Relaxed structures from a DFT study of Cr on Ga's site at the threading mixed (a+c) dislocation in GaN (P63mc)

They can include metastable forms and reference structures, such as a clean host or a free molecule. Learned potentials proposed many of the starting structures, and made any amorphous part.

The defect in the dipole's cell (CrGa335N336, charge +1, net moment 2 μB), relaxed in r2SCAN:
672
Lattice="19.2073 -19.3712 2.4399 18.9034 19.3712 -3.2153 0 0 10.3674" pbc="T T T"
N 16.955 11.995 -1.873
N 21.714 9.214 -1.773
N 20.17 11.985 -1.76
N 23.338 11.994 -1.791
N 15.473 14.845 -1.823
N 18.723 14.77 -1.665
Ga 13.68 10.156 -1.556
N 21.918 14.762 -1.639
Ga 28.038 7.473 -1.474
N 17.444 17.575 -1.455
Ga 26.451 10.169 -1.36
N 20.622 17.536 -1.438
Ga 16.896 10.115 -1.28
Ga 15.34 12.943 -1.327
Ga 24.918 7.425 -1.189
Ga 23.303 10.158 -1.175
Ga 24.938 12.917 -1.182
Ga 26.634 4.718 -1.11
Ga 18.552 7.349 -1.142
Ga 21.763 7.388 -1.082
Ga 20.118 10.132 -1.149
Ga 18.575 12.898 -1.133
Ga 21.776 12.906 -1.091
Ga 17.154 15.7 -1.011
Ga 20.342 4.613 -0.911
Ga 23.521 4.648 -0.933
Ga 20.359 15.672 -0.943
Ga 28.589 2.103 -0.809
Ga 35.311 0.987 -0.658
Ga 32.163 1.292 -0.655
Ga 25.454 1.916 -0.69
Ga 19.08 18.453 -0.722
Ga 19.142 1.824 -0.622
Ga 22.3 1.867 -0.629
Ga 30.296 -0.514 -0.511
Ga 21.059 -0.925 -0.294
Ga 24.217 -0.889 -0.324
Ga 27.351 -0.804 -0.347
N 7.075 4.639 -0.282
N 32.581 4.83 -0.319
Ga 12.847 0.539 -0.126
Ga 34.177 3.796 -0.128
N 10.35 4.573 -0.114
N 8.861 7.394 -0.065
Ga 26.214 -3.635 0.016
Ga 9.877 0.84 0.03
Ga 3.557 0.918 0.045
Ga 6.725 0.91 0.036
N 31.324 -4.397 0.123
N 10.525 10.205 0.095
Ga 29.493 -3.577 0.235
N 12.119 7.322 0.217
Ga 16.794 -3.794 0.321
Ga 5.44 3.693 0.26
Ga 8.65 3.662 0.329
N 29.576 4.815 0.347
N 13.714 4.407 0.4
N 13.724 10.177 0.417
Ga 7.209 6.466 0.452
N 27.996 7.471 0.468
Ga 11.924 3.573 0.556
Ga 10.428 6.409 0.637
N 15.331 7.28 0.588
N 26.411 10.183 0.586
N 15.375 12.967 0.641
Ga 31.277 -6.306 0.725
N 12.203 -4.764 0.733
N 16.919 10.122 0.686
Ga 15.401 -6.576 0.843
Ga 31.215 4.097 0.787
N 26.614 4.689 0.833
N 18.57 7.33 0.822
N 24.902 7.417 0.757
N 20.118 10.135 0.808
N 23.283 10.166 0.775
N 18.572 12.919 0.827
N 24.895 12.946 0.767
N 10.644 -7.429 0.896
N 17.134 4.503 0.928
N 21.767 7.374 0.872
Ga 12.083 9.2 0.862
N 21.75 12.928 0.863
N 33.476 -1.656 0.988
N 20.371 4.581 1.049
N 23.535 4.622 1.019
Ga 13.674 6.284 1.014
Ga 29.619 6.624 0.958
N 17.13 15.73 0.951
N 20.321 15.705 1.013
Ga 13.849 -9.252 1.093
N 28.635 2.02 1.138
Ga 28.022 9.281 1.086
Ga 13.699 12.046 1.067
N 7.55 -7.385 1.242
Ga 13.846 -4.052 1.192
Ga 33.118 -3.545 1.232
Ga 15.28 9.169 1.185
N 19.033 18.493 1.232
Ga 12.277 -6.574 1.345
N 9.223 -4.663 1.27
N 35.331 1.036 1.303
N 32.205 1.352 1.281
N 19.171 1.779 1.338
N 22.335 1.834 1.327
N 25.493 1.876 1.266
Ga 26.51 6.535 1.336
Ga 16.937 11.977 1.343
N 30.293 -0.554 1.403
N 16.013 1.633 1.354
Ga 16.956 6.398 1.403
Ga 18.514 9.197 1.402
Ga 24.882 9.251 1.351
Ga 23.341 11.993 1.443
Ga 15.457 14.792 1.383
Ga 10.691 -9.225 1.519
N 6.156 -4.607 1.495
Ga 28.214 3.851 1.453
Ga 20.195 6.45 1.55
Ga 23.378 6.481 1.526
Ga 21.72 9.226 1.457
Ga 20.159 11.977 1.466
N 11.197 -1.983 1.565
N 24.247 -0.925 1.631
N 27.375 -0.854 1.602
Ga 15.615 3.505 1.592
Ga 18.703 14.745 1.556
Ga 21.901 14.746 1.59
N 8.052 -1.849 1.682
N 14.761 -1.368 1.705
N 17.906 -1.058 1.724
N 21.086 -0.965 1.663
Ga 35.143 -0.848 1.727
Ga 18.817 3.652 1.746
Ga 25.146 3.737 1.689
Ga 9.162 -6.499 1.787
N 4.889 -1.832 1.756
N 12.831 0.57 1.804
Ga 22.004 3.699 1.771
N 34.147 3.877 1.805
Ga 17.424 17.537 1.77
Ga 20.596 17.513 1.789
Ga 10.827 -3.82 1.853
N 23.038 -3.712 1.943
Ga 32.112 -0.573 1.85
N 19.879 -3.748 2.022
N 26.245 -3.675 1.978
N 3.582 0.942 2.001
N 6.749 0.939 1.991
N 9.892 0.882 1.982
Ga 23.964 0.95 2.045
Ga 27.14 1.033 1.976
Ga 30.309 1.43 1.976
N 23.064 -14.726 2.121
Ga 7.763 -3.707 2.135
Ga 17.671 0.829 2.106
Ga 20.806 0.911 2.079
Ga 33.832 2.028 2.099
N 19.896 -14.719 2.189
N 21.628 -6.485 2.19
N 24.821 -6.46 2.169
N 29.508 -3.569 2.176
N 5.465 3.718 2.218
N 21.631 -11.979 2.271
N 24.827 -11.97 2.25
N 23.272 -9.225 2.261
N 26.489 -9.2 2.317
N 28.059 -6.405 2.317
N 16.774 -3.88 2.259
Ga 4.628 -3.692 2.251
Ga 29.032 -1.684 2.331
Ga 14.652 0.576 2.25
N 8.682 3.698 2.292
N 16.786 -14.642 2.387
N 18.48 -11.96 2.439
N 20.099 -9.242 2.364
N 18.479 -6.532 2.378
Ga 19.557 -1.882 2.44
Ga 22.717 -1.84 2.382
Ga 25.877 -1.794 2.371
Ga 12.874 -1.397 2.407
Ga 9.701 -1.002 2.385
Ga 6.516 -0.931 2.449
N 7.232 6.486 2.412
Ga 19.591 -18.449 2.514
Ga 16.391 -2.033 2.535
Ga 3.342 -0.924 2.483
N 11.959 3.596 2.514
N 16.945 -9.245 2.63
N 31.11 3.743 2.59
N 10.464 6.429 2.604
Ga 21.473 -15.685 2.721
N 31.343 -6.297 2.701
Ga 21.495 -4.621 2.69
Ga 24.669 -4.586 2.663
Ga 11.56 1.699 2.714
Ga 2.035 1.846 2.727
Ga 5.205 1.849 2.708
Ga 8.38 1.816 2.723
Ga 18.338 -15.672 2.835
N 15.347 -11.914 2.773
Ga 23.24 -7.371 2.843
N 15.343 -6.554 2.782
Ga 27.922 -4.506 2.785
N 12.119 9.195 2.835
Ga 20.066 -12.916 2.944
Ga 23.224 -12.909 2.852
Ga 21.7 -10.152 2.94
Ga 24.876 -10.128 2.91
Ga 26.442 -7.332 2.896
Ga 18.392 -4.677 2.862
Ga 7.097 4.612 2.94
Ga 32.699 4.707 2.911
N 29.571 6.515 2.894
Ga 28.085 -10.117 3.033
N 13.792 -9.231 3.033
Ga 20.093 -7.405 2.955
N 13.727 -3.777 3.011
N 13.737 6.296 2.992
N 27.979 9.233 3.026
N 13.72 12.062 3.041
Ga 18.56 -10.153 3.127
Ga 29.677 -7.28 3.134
Ga 10.357 4.529 3.099
Ga 16.948 -12.87 3.192
N 12.206 -11.882 3.243
Ga 16.974 -7.428 3.244
N 33.114 -3.528 3.19
Ga 8.851 7.376 3.151
N 15.311 9.169 3.157
N 12.215 -6.523 3.285
Ga 15.319 -4.715 3.336
N 26.461 6.487 3.278
N 24.857 9.23 3.298
Ga 10.49 10.187 3.307
N 16.957 11.992 3.311
Ga 31.368 -4.439 3.352
N 28.135 3.762 3.388
N 16.983 6.378 3.369
Ga 12.08 7.293 3.426
N 18.528 9.194 3.364
N 21.715 9.215 3.411
N 20.169 11.987 3.424
N 23.338 11.994 3.393
N 15.483 14.835 3.355
Ga 15.425 -10.12 3.468
N 10.638 -9.201 3.461
N 15.543 3.52 3.527
N 20.187 6.427 3.507
N 23.348 6.448 3.477
N 18.72 14.776 3.519
N 21.917 14.764 3.545
Ga 13.847 -12.75 3.644
N 25.087 3.684 3.637
Ga 13.757 4.416 3.638
Ga 29.766 4.716 3.612
Ga 13.68 10.156 3.627
Ga 13.842 -7.432 3.685
N 9.104 -6.461 3.731
N 35.097 -0.814 3.68
N 18.774 3.622 3.704
N 21.957 3.657 3.726
Ga 28.06 7.439 3.711
N 20.614 17.541 3.746
N 17.426 17.589 3.732
N 10.733 -3.738 3.789
N 32.092 -0.539 3.792
Ga 15.298 7.286 3.799
Ga 26.457 10.159 3.826
Ga 12.269 -10.088 3.899
N 27.068 0.972 3.935
N 30.223 1.308 3.895
Ga 16.897 10.114 3.904
Ga 15.343 12.935 3.858
Ga 12.35 -4.721 3.979
N 20.752 0.861 4.032
N 23.901 0.895 4
N 33.824 2.104 4.046
Ga 18.552 7.349 4.042
Ga 24.923 7.424 3.995
Ga 20.118 10.133 4.034
Ga 23.304 10.158 4.009
Ga 24.94 12.914 4.002
Ga 10.708 -7.408 4.142
N 7.697 -3.659 4.081
N 17.622 0.789 4.055
Ga 17.088 4.554 4.141
Ga 26.634 4.719 4.079
Ga 21.764 7.388 4.102
Ga 18.575 12.901 4.05
Ga 21.776 12.907 4.093
N 4.576 -3.653 4.203
Ga 33.457 -1.728 4.179
N 14.615 0.549 4.183
Ga 17.151 15.706 4.175
Ga 20.358 15.674 4.241
N 22.667 -1.892 4.337
N 25.832 -1.851 4.327
N 28.968 -1.771 4.293
N 12.821 -1.325 4.343
N 9.641 -0.951 4.345
Ga 20.341 4.613 4.273
Ga 23.519 4.649 4.251
N 19.506 -1.937 4.395
N 3.289 -0.884 4.438
N 6.456 -0.885 4.404
Ga 28.566 2.085 4.379
N 19.612 -18.418 4.471
Ga 7.576 -7.384 4.485
Ga 9.252 -4.687 4.515
N 16.389 -2.112 4.486
Ga 35.302 0.981 4.531
Ga 32.129 1.34 4.461
Ga 25.448 1.913 4.489
Ga 19.072 18.456 4.463
N 21.445 -4.662 4.642
N 24.643 -4.621 4.623
Ga 30.319 -0.531 4.612
Ga 15.986 1.71 4.576
Ga 19.14 1.823 4.562
Ga 22.298 1.867 4.553
N 21.49 -15.662 4.674
Ga 6.15 -4.622 4.731
N 11.496 1.783 4.672
N 1.981 1.885 4.682
N 5.157 1.888 4.663
N 8.338 1.864 4.68
N 18.342 -15.642 4.783
N 23.232 -12.892 4.806
N 23.221 -7.387 4.798
N 18.314 -4.737 4.807
N 27.917 -4.556 4.754
Ga 11.145 -2.069 4.799
Ga 27.354 -0.809 4.829
N 32.588 4.791 4.836
N 20.057 -12.901 4.893
N 21.685 -10.15 4.891
N 24.881 -10.124 4.868
N 20.047 -7.426 4.902
N 26.448 -7.347 4.86
Ga 8.021 -1.882 4.909
Ga 14.732 -1.284 4.943
Ga 17.883 -0.996 4.946
Ga 21.058 -0.926 4.889
Ga 24.217 -0.889 4.859
N 7.075 4.639 4.902
N 28.11 -10.115 4.999
Ga 4.861 -1.855 4.984
Ga 34.19 3.808 5.05
N 16.915 -12.853 5.131
N 18.521 -10.156 5.071
N 29.717 -7.291 5.108
Ga 12.847 0.539 5.058
N 10.35 4.573 5.07
N 8.861 7.394 5.118
Ga 18.079 -17.504 5.233
N 16.903 -7.463 5.187
Ga 23.011 -3.679 5.17
Ga 26.211 -3.637 5.2
Ga 9.877 0.841 5.214
Ga 3.557 0.917 5.229
Ga 6.724 0.911 5.22
N 15.201 -4.808 5.274
N 31.322 -4.397 5.302
Ga 19.863 -3.708 5.255
N 10.525 10.205 5.279
Ga 19.955 -14.754 5.424
Ga 23.104 -14.753 5.35
N 15.364 -10.15 5.408
Ga 21.626 -6.46 5.423
Ga 24.801 -6.435 5.395
Ga 29.479 -3.568 5.405
Ga 5.44 3.693 5.444
N 12.119 7.322 5.4
Ga 21.664 -11.989 5.504
Ga 24.839 -11.98 5.476
Ga 23.278 -9.216 5.491
Ga 26.475 -9.197 5.539
Ga 28.021 -6.388 5.536
Ga 16.793 -3.796 5.506
Ga 8.65 3.662 5.513
Ga 16.865 -14.7 5.62
N 13.778 -12.827 5.57
Ga 20.125 -9.233 5.601
N 13.766 -7.475 5.624
Ga 18.499 -6.504 5.619
N 13.714 4.407 5.583
N 29.715 4.673 5.566
Ga 7.21 6.466 5.635
N 28.031 7.425 5.647
N 13.725 10.175 5.6
Ga 18.535 -11.979 5.678
Ga 11.924 3.573 5.74
N 12.207 -10.136 5.838
Ga 10.428 6.409 5.821
N 15.332 7.28 5.772
N 26.425 10.166 5.769
N 15.375 12.969 5.826
Ga 16.993 -9.256 5.874
Ga 31.275 -6.306 5.905
N 12.201 -4.768 5.917
N 24.915 7.409 5.942
N 16.92 10.122 5.87
Ga 15.417 -11.956 6.023
Ga 15.4 -6.58 6.027
Ga 31.36 3.802 5.98
N 26.639 4.676 6.021
N 18.572 7.329 6.006
Ga 12.083 9.199 6.046
N 20.12 10.134 5.992
N 23.288 10.162 5.959
N 18.573 12.918 6.01
N 21.753 12.927 6.047
N 24.9 12.939 5.951
N 10.643 -7.437 6.081
N 17.135 4.503 6.112
Ga 29.66 6.529 6.102
N 21.771 7.373 6.056
N 17.13 15.731 6.135
N 33.466 -1.672 6.153
N 20.373 4.58 6.233
N 23.542 4.62 6.203
Ga 13.674 6.284 6.198
N 20.322 15.705 6.197
Ga 13.848 -9.261 6.276
N 31.966 1.889 6.313
N 28.613 1.972 6.336
Ga 28.037 9.248 6.26
Ga 13.701 12.043 6.252
N 7.552 -7.392 6.428
Ga 13.844 -4.057 6.376
Ga 33.113 -3.593 6.384
N 25.483 1.872 6.447
Ga 15.281 9.168 6.369
N 19.036 18.495 6.416
Ga 12.287 -11.925 6.492
Ga 12.276 -6.578 6.53
N 9.222 -4.666 6.455
N 35.249 1.059 6.5
N 16.012 1.633 6.537
N 19.17 1.779 6.521
N 22.331 1.833 6.51
Ga 26.527 6.524 6.518
Ga 24.889 9.244 6.534
Ga 16.938 11.978 6.528
N 30.329 -0.57 6.56
Ga 28.248 3.823 6.61
Ga 16.957 6.398 6.587
Ga 18.515 9.197 6.586
Ga 21.723 9.224 6.64
Ga 20.16 11.976 6.65
Ga 23.343 11.99 6.626
Ga 15.456 14.795 6.572
Ga 10.696 -9.236 6.705
N 6.156 -4.609 6.68
N 11.197 -1.984 6.749
Ga 20.198 6.45 6.734
Ga 23.384 6.479 6.709
Ga 18.704 14.744 6.74
N 21.086 -0.965 6.847
N 24.247 -0.925 6.814
N 27.375 -0.855 6.783
Ga 15.615 3.505 6.776
Ga 21.902 14.745 6.774
N 4.886 -1.832 6.94
N 8.051 -1.85 6.866
N 14.761 -1.368 6.889
N 17.906 -1.059 6.908
Ga 35.121 -0.837 6.915
Ga 18.818 3.652 6.929
Ga 25.156 3.735 6.87
Ga 9.163 -6.503 6.971
Ga 10.827 -3.822 7.037
N 12.83 0.569 6.987
Ga 22.008 3.7 6.955
N 34.115 3.934 7.013
Ga 17.432 17.536 6.954
Ga 20.599 17.513 6.973
N 23.038 -3.712 7.127
Ga 32.044 -0.895 7.119
Ga 30.263 1.312 7.132
N 18.021 -17.459 7.19
N 19.878 -3.749 7.206
N 26.243 -3.676 7.162
N 3.572 0.943 7.185
N 6.746 0.939 7.175
N 9.891 0.882 7.165
Ga 23.958 0.95 7.23
Ga 27.114 1.027 7.168
N 23.065 -14.726 7.305
Ga 7.763 -3.709 7.319
N 29.498 -3.552 7.344
Ga 17.671 0.828 7.289
Ga 20.804 0.911 7.263
Ga 33.738 2.084 7.268
N 19.9 -14.72 7.373
N 24.828 -11.97 7.434
N 23.272 -9.225 7.445
N 21.628 -6.485 7.374
N 24.82 -6.461 7.352
N 16.773 -3.881 7.443
Ga 4.628 -3.692 7.435
Ga 14.652 0.576 7.434
N 5.462 3.718 7.402
N 21.632 -11.979 7.454
N 20.098 -9.242 7.547
N 26.489 -9.199 7.501
N 28.061 -6.402 7.501
Ga 29.003 -1.69 7.522
N 8.681 3.697 7.476
N 16.799 -14.643 7.564
N 18.482 -11.96 7.622
N 18.478 -6.534 7.562
Ga 19.557 -1.883 7.624
Ga 22.716 -1.841 7.566
Ga 25.873 -1.798 7.554
Ga 12.874 -1.398 7.591
Ga 9.7 -1.003 7.569
Ga 6.514 -0.931 7.632
N 7.232 6.486 7.596
Ga 19.59 -18.452 7.699
Ga 16.391 -2.034 7.719
Ga 3.339 -0.924 7.668
N 11.958 3.595 7.698
N 16.942 -9.249 7.816
Ga 24.668 -4.587 7.847
N 10.464 6.429 7.788
Ga 21.474 -15.686 7.904
N 31.345 -6.299 7.883
Ga 21.494 -4.621 7.874
Ga 11.559 1.699 7.897
Ga 2.023 1.847 7.911
Ga 5.201 1.849 7.891
Ga 8.378 1.816 7.907
N 31.198 4.052 7.899
Ga 18.341 -15.675 8.015
Ga 23.224 -12.909 8.035
N 15.342 -11.928 7.964
Ga 23.24 -7.372 8.027
N 15.341 -6.557 7.966
Ga 18.391 -4.679 8.046
Ga 27.925 -4.504 7.967
N 29.541 6.577 8.043
N 12.119 9.195 8.019
Ga 20.067 -12.916 8.127
Ga 21.7 -10.152 8.123
Ga 24.876 -10.128 8.094
Ga 20.092 -7.405 8.138
Ga 26.443 -7.331 8.08
Ga 7.096 4.611 8.123
Cr 32.714 4.783 8.149
Ga 28.085 -10.117 8.217
N 13.789 -9.238 8.215
N 13.726 -3.779 8.195
N 13.737 6.296 8.176
N 27.972 9.253 8.203
N 13.72 12.062 8.224
Ga 18.559 -10.153 8.31
Ga 29.677 -7.28 8.319
Ga 10.357 4.529 8.283
Ga 8.85 7.376 8.335
N 15.31 9.169 8.341
Ga 16.95 -12.871 8.371
N 12.223 -11.904 8.432
Ga 16.972 -7.431 8.428
N 33.114 -3.526 8.353
N 12.214 -6.527 8.469
Ga 15.318 -4.717 8.52
N 28.148 3.761 8.549
N 26.461 6.488 8.464
N 18.528 9.194 8.547
N 24.856 9.231 8.481
Ga 10.49 10.188 8.491
Ga 15.419 -10.133 8.647
N 10.644 -9.213 8.645
Ga 31.392 -4.454 8.553
N 16.983 6.378 8.553
Ga 12.08 7.294 8.61
N 15.543 3.52 8.71
N 20.187 6.426 8.691
N 23.347 6.447 8.66
Ga 13.841 -12.826 8.799
N 25.091 3.682 8.818
Ga 13.757 4.416 8.822
Ga 29.676 4.841 8.801
Ga 13.841 -7.439 8.867
N 9.106 -6.467 8.914
N 35.105 -0.809 8.862
N 18.775 3.622 8.888
N 21.959 3.657 8.909
N 10.733 -3.74 8.972
N 32.088 -0.579 8.971
Ga 15.298 7.286 8.983
Ga 12.272 -10.11 9.079
N 27.085 0.982 9.125
N 30.278 1.346 9.076
Ga 12.349 -4.725 9.162
N 17.623 0.789 9.239
N 20.755 0.862 9.216
N 23.907 0.897 9.185
N 33.802 2.102 9.219
Ga 10.709 -7.417 9.323
N 7.698 -3.662 9.264
Ga 17.088 4.554 9.325
N 4.578 -3.656 9.387
Ga 33.491 -1.727 9.412
N 14.615 0.549 9.367
N 22.668 -1.891 9.52
N 25.833 -1.847 9.509
N 28.965 -1.754 9.468
N 12.822 -1.325 9.527
N 9.642 -0.953 9.528
N 19.507 -1.937 9.579
N 3.29 -0.884 9.621
N 6.457 -0.886 9.588
N 19.585 -18.413 9.658
Ga 7.582 -7.396 9.666
Ga 9.252 -4.691 9.697
N 16.39 -2.111 9.669
N 21.446 -4.661 9.826
N 24.646 -4.619 9.807
Ga 15.987 1.711 9.759
N 5.158 1.888 9.846
N 21.483 -15.662 9.858
Ga 6.152 -4.627 9.914
N 27.925 -4.55 9.939
N 11.496 1.782 9.856
N 1.981 1.886 9.865
N 8.338 1.864 9.863
N 18.324 -15.637 9.966
N 23.232 -12.893 9.99
N 23.221 -7.386 9.982
N 26.449 -7.345 10.043
N 18.316 -4.735 9.991
Ga 11.146 -2.071 9.982
N 20.056 -12.901 10.076
N 21.685 -10.15 10.074
N 24.882 -10.124 10.051
N 20.048 -7.425 10.085
Ga 8.022 -1.884 10.093
Ga 14.733 -1.283 10.126
Ga 17.884 -0.995 10.13
N 28.11 -10.115 10.183
Ga 4.863 -1.856 10.168
N 16.918 -12.843 10.314
N 18.522 -10.153 10.255
N 29.718 -7.29 10.292
Ga 18.045 -17.495 10.416
N 16.904 -7.46 10.37
Ga 19.864 -3.707 10.439
Ga 23.012 -3.678 10.354
Ga 23.101 -14.753 10.534
N 15.202 -4.805 10.458
Ga 19.948 -14.754 10.608
N 15.362 -10.142 10.589
Ga 21.627 -6.459 10.606
Ga 24.802 -6.433 10.579
Ga 21.664 -11.99 10.688
Ga 24.839 -11.98 10.66
Ga 23.279 -9.215 10.674
Ga 26.475 -9.196 10.723
Ga 28.022 -6.387 10.72
Ga 16.862 -14.684 10.813
N 13.774 -12.819 10.768
Ga 20.127 -9.231 10.784
N 13.768 -7.469 10.807
Ga 18.5 -6.502 10.802
Ga 18.539 -11.974 10.863
N 12.209 -10.12 11.019
Ga 16.995 -9.251 11.056
Ga 15.43 -11.939 11.201
Ga 12.26 -11.898 11.673
N 18.022 -17.453 12.368
